Relaxed point defects in Ge5Te4Se (Imm2)

Each is one defect in a periodic cell, named by the atoms that it adds and removes. Nearby atoms may have rearranged, and its site needn't be the most stable one. Unless it was free, the lattice is the bulk crystal's, which may come from another functional.

Se in place of one Ge atom (Ge29Se7Te24, charge +2), relaxed in r2SCAN+rVV10:
60
Lattice="4.0964 0 -8.6914 -8.1929 0 -8.6914 -2.0482 14.7263 2.1728" pbc="T T T"
Te -6.159 11.762 -14.722
Ge -4.089 0.009 -13.032
Ge -0.006 0.007 -13.017
Ge -4.077 5.953 -12.872
Ge -4.092 11.95 -12.798
Te -4.141 2.867 -12.591
Te -4.104 8.826 -12.562
Se -4.113 14.651 -12.524
Ge -6.145 2.823 -10.693
Ge -2.039 2.897 -10.665
Ge -6.12 8.906 -10.654
Ge -2.025 8.91 -10.63
Te -6.084 5.787 -10.495
Te -2.068 5.792 -10.396
Te -6.172 11.758 -10.386
Te -2.062 11.754 -10.378
Se -8.115 6.002 -8.817
Ge -4.067 0.016 -8.657
Ge 0.003 0.012 -8.665
Ge 4.092 -0.001 -8.688
Ge -4.026 5.933 -8.459
Ge 0.025 5.921 -8.485
Ge -8.213 11.944 -8.518
Ge -4.079 11.957 -8.434
Ge 0.001 11.951 -8.447
Te -8.226 2.82 -8.263
Te -0.038 2.877 -8.256
Te -4.135 2.873 -8.234
Te -4.114 8.816 -8.221
Te -0.006 8.826 -8.229
Te -8.195 8.975 -8.216
Se -4.111 14.645 -8.172
Se -8.205 14.67 -8.16
Se -0.016 14.652 -8.174
Ge -6.137 2.861 -6.324
Ge -2.035 2.897 -6.329
Ge 2.064 2.887 -6.34
Ge -6.102 8.947 -6.283
Ge -2.018 8.928 -6.308
Ge 2.054 8.897 -6.295
Te -2.059 5.797 -6.099
Te 2.072 5.798 -6.133
Te -2.072 11.772 -6.05
Te -6.154 5.792 -6.027
Te -6.158 11.778 -6.02
Ge 0.013 0.012 -4.354
Ge 0.064 5.928 -4.217
Ge -4.046 5.982 -4.195
Ge -4.094 11.99 -4.11
Ge 0.016 11.953 -4.113
Te -4.144 2.857 -3.908
Te -0.038 2.865 -3.924
Te -4.115 8.813 -3.891
Te -0.007 8.825 -3.899
Se -4.118 14.652 -3.848
Se -0.018 14.66 -3.845
Ge -2.044 2.833 -1.999
Ge -2.024 8.934 -1.976
Te -2.139 5.768 -1.823
Te -2.078 11.761 -1.71

Se in place of one Ge atom (Ge29Se7Te24, charge +1, atomic moments summing to 0.7 μB), relaxed in r2SCAN+rVV10:
60
Lattice="4.0964 0 -8.6914 -8.1929 0 -8.6914 -2.0482 14.7263 2.1728" pbc="T T T"
Ge -6.13 14.716 -15.185
Ge -4.105 -0.001 -13.004
Ge -0.008 0.013 -13.019
Ge -4.083 5.935 -12.884
Ge -4.092 11.936 -12.8
Te -4.139 2.879 -12.591
Te -4.109 8.827 -12.569
Se -4.121 14.652 -12.515
Ge -6.132 2.8 -10.673
Ge -2.04 2.904 -10.671
Ge -6.123 8.886 -10.647
Ge -2.026 8.917 -10.641
Te -6.078 5.817 -10.502
Te -2.057 5.808 -10.403
Te -6.154 11.766 -10.405
Te -2.058 11.768 -10.386
Se -6.142 0.038 -10.342
Se -8.127 5.92 -8.846
Ge -4.084 0.046 -8.676
Ge 0.002 0.01 -8.663
Ge -4.031 5.95 -8.473
Ge 0.027 5.932 -8.486
Ge -8.177 11.905 -8.484
Ge -4.083 11.962 -8.451
Ge 0.009 11.95 -8.447
Te -0.039 2.873 -8.253
Te -8.243 2.741 -8.243
Te -4.143 2.901 -8.242
Te -4.117 8.84 -8.223
Te -0.011 8.821 -8.228
Te -8.205 9.071 -8.225
Se -0.016 14.648 -8.161
Se -4.105 14.667 -8.173
Ge -6.15 2.848 -6.328
Ge -2.037 2.881 -6.332
Ge 2.062 2.861 -6.331
Ge -2.02 8.922 -6.304
Ge 2.068 8.909 -6.298
Ge -6.13 8.967 -6.307
Te -6.176 5.798 -6.06
Te -2.057 5.795 -6.105
Te 2.074 5.791 -6.142
Te 2.023 11.739 -6.026
Te -6.16 11.806 -6.042
Te -2.068 11.766 -6.048
Ge 0.066 5.908 -4.22
Ge -4.077 5.972 -4.225
Ge 0.014 11.923 -4.103
Ge -4.091 11.966 -4.113
Te -4.138 2.872 -3.906
Te -0.032 2.87 -3.909
Te -4.115 8.829 -3.891
Te -0.015 8.82 -3.891
Se -0.021 14.645 -3.824
Se -4.11 14.655 -3.825
Ge -2.032 14.725 -2.153
Ge -2.036 2.832 -1.994
Ge -2.02 8.921 -1.966
Te -2.105 5.77 -1.802
Te -2.068 11.768 -1.702

Te in place of one Ge atom (Ge29Se6Te25, charge +1, atomic moments summing to 0.6 μB), loosely relaxed in r2SCAN+rVV10:
60
Lattice="4.0964 0 -8.6914 -8.1929 0 -8.6914 -2.0482 14.7263 2.1728" pbc="T T T"
Te -6.152 11.77 -14.733
Ge -4.076 0.009 -13.039
Ge 0 0.001 -13.033
Ge -4.08 5.923 -12.809
Ge -4.076 11.948 -12.795
Te -4.099 2.873 -12.63
Te -4.114 8.821 -12.558
Se -4.095 14.65 -12.534
Ge -6.108 2.926 -10.728
Ge -2.024 2.923 -10.689
Ge -6.122 8.896 -10.652
Te -5.957 5.78 -10.64
Ge -2.035 8.889 -10.642
Te -2.039 5.789 -10.443
Te -2.061 11.745 -10.392
Te -6.158 11.767 -10.39
Ge -4.067 0.021 -8.68
Ge 0.005 0.008 -8.675
Ge -4.064 5.921 -8.505
Ge -0.031 5.904 -8.483
Te -8.227 5.961 -8.497
Ge 0.004 11.927 -8.46
Ge -8.185 11.991 -8.483
Ge -4.076 11.953 -8.447
Te -8.225 2.833 -8.28
Te -4.108 2.871 -8.286
Te -0.022 2.881 -8.264
Te -4.119 8.816 -8.224
Te -0.021 8.82 -8.214
Te -8.237 8.938 -8.173
Se -8.198 14.649 -8.186
Se -4.095 14.649 -8.182
Se -0.007 14.641 -8.187
Ge -6.107 2.889 -6.35
Ge -2.037 2.924 -6.345
Ge 2.045 2.907 -6.323
Ge -6.093 8.936 -6.272
Ge -2.03 8.908 -6.306
Ge 2.02 8.881 -6.265
Te -6.1 5.774 -6.116
Te -2.049 5.804 -6.097
Te -2.06 11.772 -6.051
Te 1.982 5.811 -6.001
Te -6.148 11.774 -6.04
Ge 0.013 0.024 -4.352
Ge -4.051 5.965 -4.186
Ge -0.009 5.924 -4.121
Ge -4.08 11.987 -4.109
Ge 0.014 11.955 -4.11
Te -4.129 2.852 -3.948
Te -0.031 2.881 -3.929
Te -4.119 8.818 -3.886
Te -0.031 8.828 -3.867
Se -4.102 14.658 -3.851
Se -0.006 14.668 -3.841
Ge -2.058 2.842 -2.012
Ge -2.04 8.941 -1.956
Te -2.204 5.768 -1.837
Te -2.06 11.777 -1.707
Ge -2.048 14.691 2.148

Te in place of one Ge atom (Ge59Se12Te49, charge +2), relaxed in r2SCAN+rVV10:
120
Lattice="-8.1929 0 13.0371 -8.1929 0 -13.0371 -2.0482 -14.7263 6.5185" pbc="T T T"
Ge -8.169 -0.001 -8.697
Ge -8.166 -5.814 -8.534
Te -8.184 -2.976 -8.195
Te -10.196 -8.782 -6.517
Ge -10.214 -2.727 -6.355
Ge -6.116 -2.748 -6.316
Te -10.249 -11.93 -6.057
Te -10.258 -5.778 -5.992
Se -10.251 -0.079 -5.983
Se -6.15 -0.09 -6.004
Ge -12.279 -0.003 -4.352
Ge -4.078 -0.013 -4.36
Ge -8.162 -0.001 -4.345
Ge -8.159 -11.803 -4.183
Ge -12.318 -5.812 -4.158
Ge -8.133 -5.81 -4.159
Te -12.298 -8.931 -3.873
Te -8.181 -8.926 -3.859
Te -12.309 -2.975 -3.827
Te -8.196 -2.97 -3.835
Te -4.099 -2.98 -3.843
Ge -10.222 -8.798 -2.018
Ge -6.106 -8.795 -2.009
Ge -14.332 -2.764 -1.974
Ge -10.225 -2.748 -1.963
Ge -6.123 -2.744 -1.969
Te -10.256 -11.863 -1.696
Te -6.163 -11.865 -1.701
Te -14.338 -5.935 -1.685
Te -10.247 -5.931 -1.68
Te -6.153 -5.937 -1.688
Se -14.344 -0.095 -1.659
Se -10.243 -0.095 -1.65
Se -6.149 -0.092 -1.655
Se -2.055 -0.094 -1.665
Ge -12.251 -0.014 0.002
Ge -8.167 -0.009 -0.001
Ge -4.081 -0.009 -0.002
Ge -12.273 -11.801 0.148
Ge -8.186 -11.793 0.15
Ge -12.261 -5.836 0.163
Ge -8.175 -5.84 0.161
Ge -4.073 -5.833 0.155
Te -12.28 -8.93 0.479
Te -8.219 -8.934 0.476
Te -4.077 -8.933 0.462
Te -12.292 -2.978 0.506
Te -8.201 -2.983 0.503
Te -4.104 -2.981 0.505
Ge -14.329 -8.772 2.27
Ge -10.221 -8.799 2.337
Ge -6.108 -8.788 2.275
Ge -14.315 -2.746 2.371
Ge -10.221 -2.749 2.374
Ge -6.131 -2.749 2.371
Ge -2.04 -2.749 2.375
Te -14.344 -11.872 2.642
Te -10.26 -11.864 2.648
Te -6.172 -11.869 2.634
Te -14.35 -5.92 2.662
Te -10.249 -5.932 2.658
Te -6.152 -5.932 2.658
Te -2.051 -5.927 2.665
Se -14.344 -0.086 2.699
Se -10.249 -0.091 2.687
Se -6.152 -0.091 2.686
Se -2.057 -0.091 2.698
Ge -12.263 -0.008 4.345
Ge -8.175 -0.013 4.335
Ge -4.086 -0.005 4.338
Ge -16.365 -11.872 4.477
Ge -12.273 -11.792 4.506
Ge -8.19 -11.788 4.5
Ge -4.103 -11.849 4.47
Ge -12.266 -5.832 4.504
Ge -8.181 -5.835 4.501
Ge -4.087 -5.818 4.495
Te -16.204 -8.96 4.704
Te -4.281 -8.945 4.684
Te -12.283 -8.93 4.833
Te -8.214 -8.928 4.833
Te -12.295 -2.979 4.844
Te -8.198 -2.981 4.85
Te -4.109 -2.973 4.845
Ge -14.238 -8.803 6.725
Ge -10.226 -8.802 6.68
Ge -6.184 -8.798 6.698
Ge -10.229 -2.756 6.712
Ge -6.132 -2.749 6.721
Te -14.344 -11.87 6.996
Te -10.255 -11.866 6.994
Te -6.167 -11.868 6.992
Te -14.335 -5.927 7.011
Te -10.251 -5.93 7
Te -6.159 -5.926 7.003
Se -10.251 -0.094 7.025
Se -6.15 -0.091 7.025
Ge -8.178 -0.016 8.668
Ge -8.188 -11.796 8.848
Ge -4.103 -11.797 8.844
Ge -8.183 -5.838 8.841
Ge -12.272 -11.803 8.851
Ge -12.264 -5.838 8.85
Te -12.295 -8.934 9.169
Te -8.192 -8.927 9.161
Te -8.202 -2.981 9.193
Ge -10.213 -8.8 11.014
Ge -6.135 -8.804 11.016
Ge -10.226 -2.762 11.056
Te -10.253 -11.869 11.334
Te -6.152 -11.864 11.332
Te -10.246 -5.929 11.346
Ge -8.178 -0.055 13
Ge -12.279 -11.806 13.181
Ge -8.182 -11.801 13.181
Ge -8.178 -5.845 13.182
Te -8.211 -8.929 13.492
Te -8.203 -2.979 13.544
Ge -10.218 -8.801 15.358
Te -10.257 -11.871 15.669
